Relaxed surfaces of ZnMnSi2O6 (P21/c)

Miller indices refer to the conventional cell with roughly a = 9.8 Å, b = 9.0 Å, c = 5.3 Å, beta = 108.8°. A slab's termination, or an adsorbate's site, needn't be the most stable one. Unless it was free, the lattice is the bulk crystal's, which may come from another functional.

A (010) slab (8 Mn, 48 O, 16 Si and 8 Zn atoms), relaxed in r2SCAN+U:
80
Lattice="5.2708 0 0 -2.0763 9.2543 0 0 0 32.2616" pbc="T T F"
O 3.601 1.053 7.191
O 0.658 3.544 7.268
Mn 2.176 2.341 7.387
Si 4.084 0.344 8.535
Si 0.04 4.23 8.563
O -0.06 5.845 8.623
O 2.094 7.979 8.577
Zn 3.649 6.917 8.798
O 3.744 3.694 8.948
O 0.3 0.907 9.072
O 2.937 0.861 9.64
O 1.101 3.719 9.782
Si 2.656 4.154 10.145
Si 1.455 0.411 10.164
O 2.686 5.776 10.225
Zn 1.013 6.939 10.196
O -0.678 8.042 10.232
Mn -0.432 2.383 11.487
O 3.106 3.43 11.497
O 1.164 1.129 11.567
O 1.942 8.13 11.65
O 0.072 5.81 11.751
Mn 3.618 6.908 11.858
Zn 2.179 2.298 12.97
O 3.9 1.223 13.081
O 0.498 3.463 13.096
Si 0.514 5.087 13.105
Si 1.862 8.857 13.069
O 2.039 5.58 13.533
O 3.24 8.306 13.811
O 0.602 8.294 13.966
O -0.601 5.587 14.246
O 1.294 1.235 14.658
O 3.14 3.459 14.684
Si 3.148 5.079 14.671
Si -0.769 8.87 14.696
Zn -0.436 2.315 14.768
O 2.706 5.806 16.028
Mn 0.964 6.91 15.991
O 3.905 1.066 16.12
O -0.71 8.188 16.143
O 0.489 3.448 16.235
Mn 2.231 2.344 16.272
Zn 3.631 6.939 17.495
Si 3.963 0.384 17.566
Si 0.047 4.175 17.591
O 0.054 5.795 17.578
O 1.901 8.019 17.604
O 3.796 3.667 18.016
O 2.593 0.96 18.296
O -0.045 0.948 18.451
O 1.156 3.674 18.729
Si 1.333 0.397 19.193
Si 2.681 4.167 19.157
O 2.697 5.791 19.167
O -0.705 8.031 19.182
Zn 1.016 6.956 19.293
Mn -0.424 2.346 20.405
O 3.122 3.444 20.511
O 1.253 1.124 20.612
O 2.031 8.126 20.695
O 0.088 5.824 20.765
Mn 3.627 6.871 20.775
O 3.873 1.211 22.03
O 0.508 3.478 22.038
Zn 2.182 2.315 22.067
Si 0.539 5.1 22.118
Si 1.74 8.843 22.098
O 2.094 5.535 22.48
O 0.258 8.393 22.621
O 2.895 8.346 23.19
O -0.549 5.56 23.315
Zn -0.454 2.336 23.465
O 3.254 3.409 23.639
O 1.1 1.275 23.685
Si 3.155 5.024 23.7
Si -0.889 8.909 23.726
Mn 1.019 6.912 24.877
O 2.537 5.709 24.994
O -0.407 8.2 25.07

A (010) slab (8 Mn, 48 O, 16 Si and 8 Zn atoms), relaxed in r2SCAN+U with the first 42 atoms held:
80
Lattice="5.2708 0 0 -2.0763 9.2543 0 0 0 32.0584" pbc="T T F"
O 3.258 8.299 11.434
O 0.623 8.299 11.635
O -0.604 5.584 11.89
O 1.303 1.232 12.32
O 3.139 3.461 12.333
Si 3.144 5.083 12.315
Si -0.765 8.868 12.34
Zn -0.425 2.317 12.424
Mn 0.959 6.911 13.635
O 2.703 5.805 13.673
O 3.917 1.077 13.78
O -0.722 8.177 13.783
Mn 2.235 2.343 13.928
O 0.492 3.449 13.89
Zn 3.619 6.937 15.139
Si 3.959 0.387 15.223
Si 0.05 4.172 15.249
O 0.055 5.793 15.231
O 1.892 8.023 15.244
O 3.798 3.67 15.673
O 2.572 0.955 15.929
O -0.064 0.955 16.129
O 1.163 3.67 16.385
Si 1.324 0.387 16.835
Si 2.686 4.172 16.809
O 2.691 5.793 16.828
O -0.743 8.023 16.815
Zn 0.984 6.937 16.919
Mn -0.4 2.343 18.13
O 3.127 3.449 18.168
O 1.281 1.077 18.278
O 1.913 8.177 18.275
O 0.067 5.805 18.385
Mn 3.595 6.911 18.423
Zn 2.21 2.317 19.634
O 3.938 1.232 19.738
O 0.504 3.461 19.725
Si 0.509 5.083 19.744
Si 1.87 8.868 19.718
O 2.032 5.584 20.168
O 3.258 8.299 20.424
O 0.623 8.299 20.624
O 4.254 0.015 7.211
O 1.732 5.826 7.315
O -0.189 3.788 7.498
Zn 0.969 7.684 7.585
O -0.945 7.563 7.8
Mn 3.698 5.428 8.012
Si 1.094 4.553 8.132
Si -1.954 8.758 8.264
Mn 4.335 2.06 8.396
O 2.358 3.678 8.669
O 0.8 0.813 8.941
O 2.157 7.994 9.304
O 0.23 5.392 9.353
O 3.647 1.122 10.339
Zn 1.844 2.009 10.355
Si 1.88 8.807 10.714
O 0.428 3.294 10.849
Si 0.513 4.904 10.891
O 1.977 5.521 11.235
O -0.658 5.521 20.823
O 3.064 3.294 21.21
Si 3.149 4.904 21.167
Si -0.755 8.807 21.344
O 1.011 1.122 21.72
Zn 4.48 2.009 21.703
O 2.866 5.392 22.705
O -0.479 7.994 22.755
O 3.434 0.813 23.118
O -0.277 3.677 23.39
Mn 1.7 2.061 23.661
Si 0.682 8.757 23.795
Si 3.73 4.552 23.927
Mn 1.063 5.428 24.047
O 1.691 7.563 24.258
Zn -1.667 7.684 24.474
O 2.447 3.788 24.561
O -0.903 5.825 24.744
O 1.619 0.013 24.849

A (110) slab (8 Mn, 48 O, 16 Si and 8 Zn atoms), relaxed in r2SCAN+U with the first 30 atoms held:
80
Lattice="5.2708 0 0 -2.0763 12.9016 0 0 0 26.7957" pbc="T T F"
O 0.495 11.951 11.048
O 3.131 12.091 11.192
O -0.604 5.819 11.374
Mn 4.871 1.579 11.66
Mn 0.959 7.987 11.702
O 0.504 3.492 12.025
Si 3.144 5.755 12.028
O 1.892 9.905 12.081
Si -0.752 12.175 12.094
O 2.703 7.22 12.499
O 1.281 0.774 12.648
Zn 2.21 2.608 12.757
Zn 3.619 9.054 12.762
O 3.139 4.605 13.171
O -0.743 11 13.208
O 3.938 1.902 13.588
O 0.055 8.297 13.624
Zn -0.425 3.848 14.034
Zn 0.984 10.294 14.039
O 1.913 12.128 14.147
O 0.492 5.682 14.296
Si 3.947 0.727 14.701
O 1.303 2.997 14.715
Si 0.05 7.146 14.768
O 2.691 9.41 14.77
Mn 2.235 4.915 15.094
Mn -1.676 11.323 15.136
O 3.798 7.082 15.421
O 0.064 0.811 15.604
O 2.699 0.95 15.747
O 0.324 2.204 7.118
O 2.021 8.664 7.106
O -1.648 12.274 7.6
Zn 1.028 3.876 7.735
O 1.869 5.849 7.652
Zn 2.781 10.322 7.71
Si 0.185 0.929 8.057
Si 1.938 7.424 8.09
O -0.77 9.764 8.438
O 2.722 3.279 8.502
O 3.991 0.913 8.846
Mn -0.029 11.657 8.81
Mn 3.452 5.14 8.895
O 3.387 7.375 9.002
O 0.743 7.652 9.245
O 1.402 1.06 9.254
Si 2.814 1.936 9.371
O 0.02 4.298 9.423
Si -0.686 8.471 9.378
O 1.771 10.663 9.386
O 2.045 5.309 10.85
O 3.127 2.259 10.923
Si 0.504 4.67 10.903
O -0.732 8.868 10.941
Si 1.881 11.059 10.931
Si 1.313 1.843 15.864
O 3.926 4.034 15.855
O 1.15 7.593 15.946
Si 2.69 8.232 15.893
O 0.067 10.642 15.873
O 1.423 2.239 17.409
Si 3.881 4.431 17.418
O 3.175 8.604 17.373
Si 0.38 10.966 17.425
O 1.793 11.842 17.541
O 2.452 5.25 17.551
O -0.192 5.527 17.794
Mn -0.258 7.762 17.9
O -0.796 11.989 17.949
Mn 3.224 1.245 17.985
O 0.472 9.623 18.294
O 3.964 3.138 18.359
Si 1.257 5.478 18.706
Si 3.01 11.973 18.739
Zn 0.414 2.579 19.085
O 1.326 7.053 19.144
Zn 2.167 9.026 19.06
O 4.843 0.628 19.195
O 1.174 4.238 19.69
O 2.871 10.698 19.678

A (120) slab (12 Mn, 72 O, 24 Si and 12 Zn atoms), relaxed in r2SCAN+U with the first 68 atoms held:
120
Lattice="5.2708 0 0 1.1182 20.5762 0 0 0 29.5137" pbc="T T F"
O 3.938 1.747 11.491
O 4.357 14.727 11.452
Mn 0.959 8.116 11.606
Si 5.88 15.363 11.615
Si 1.883 11.266 11.841
O 3.139 4.444 11.942
Mn 1.518 18.532 11.869
O 2.703 7.138 12.123
Si 3.947 0.282 12.179
O 5.766 12.085 12.228
O 3.262 17.521 12.318
O 3.131 12.173 12.408
Zn 4.846 3.455 12.523
O 1.892 9.819 12.567
O 1.303 2.433 12.904
Zn 3.619 8.797 12.947
O 0.064 0.079 13.063
O 2.699 0.166 13.243
O 1.051 15.307 13.152
O 0.492 5.114 13.347
Si 4.519 11.97 13.291
O 5.326 7.808 13.529
Si 1.311 0.986 13.629
Mn 2.794 14.296 13.601
Mn 2.235 4.136 13.865
Si 3.703 17.465 13.856
O 4.527 10.505 13.98
O 5.226 18.101 14.019
O 3.917 2.932 14.285
Si 5.321 6.357 14.254
O 4.476 13.221 14.288
Zn 0.984 9.574 14.548
O 3.698 15.998 14.548
O 2.591 18.412 14.659
O 3.798 6.092 14.855
O 2.691 8.506 14.966
Zn 5.405 14.929 14.966
O 1.354 0.995 15.229
O 1.913 11.282 15.226
Si 1.068 18.146 15.26
O 1.163 6.403 15.495
O 1.862 13.998 15.534
Mn 4.154 20.368 15.649
Si 2.686 7.039 15.658
Si 3.959 2.941 15.884
Mn 3.595 10.208 15.912
O 1.063 16.696 15.985
Si 1.87 12.534 16.222
O 5.897 19.39 16.166
O 2.572 3.761 16.271
O 5.338 9.196 16.361
O 5.207 3.849 16.451
O 3.968 1.494 16.61
Zn 2.77 15.707 16.566
O 4.497 14.685 16.947
Zn 0.425 0.472 16.99
O 3.258 12.331 17.106
O 3.127 6.983 17.195
Si 1.324 3.645 17.334
O 5.894 12.418 17.286
O 3.686 17.366 17.39
Mn 4.871 5.971 17.644
O 3.25 20.06 17.572
Si 4.506 13.238 17.672
Si 0.509 9.14 17.899
Mn 5.43 16.387 17.908
O 1.333 2.181 18.023
O 2.032 9.777 18.062
O 2.174 7.533 7.181
O 2.128 10.32 7.529
Mn 3.657 6.493 7.894
Si 2.107 8.838 8.106
O 5.145 5.295 8.379
Zn 2.887 11.659 8.612
O 3.509 8.528 9.015
O 4.629 10.946 9.092
O 3.665 13.53 9.227
O 0.868 8.682 9.252
Si 4.719 9.438 9.633
O 3.365 16.302 9.563
Si 0.541 5.179 9.812
O 2.11 5.821 9.927
Mn 5.375 12.59 10.009
Si 3.253 14.815 10.127
O 1.827 11.41 10.26
O 0.683 3.719 10.534
Zn 4.225 17.637 10.593
O 1.702 14.484 10.715
O 4.768 6.129 10.763
Zn 2.287 2.827 11.117
O 5.924 16.885 11.072
Si 3.186 5.921 11.197
O 4.63 9.344 11.243
O 5.105 19.553 11.203
O 1.284 4.951 18.311
O 1.759 15.159 18.271
Si 3.202 18.582 18.316
Zn 2.984 1.101 18.396
O 0.465 7.618 18.442
O 4.687 10.02 18.799
O 1.621 18.375 18.751
Zn 2.164 6.866 18.92
O 4.587 0.208 18.98
O 4.562 13.094 19.254
Si 3.136 9.688 19.387
Mn 1.014 11.913 19.504
O 4.278 18.682 19.587
Si 5.848 19.324 19.701
Si 1.67 15.066 19.881
O 3.024 8.201 19.95
O 2.724 10.973 20.287
O 5.521 15.821 20.262
O 1.759 13.557 20.421
O 2.88 15.975 20.499
Zn 3.502 12.844 20.902
O 1.245 19.208 21.135
Si 4.282 15.665 21.408
Mn 2.733 18.012 21.619
O 4.261 14.183 21.985
O 4.215 16.97 22.332
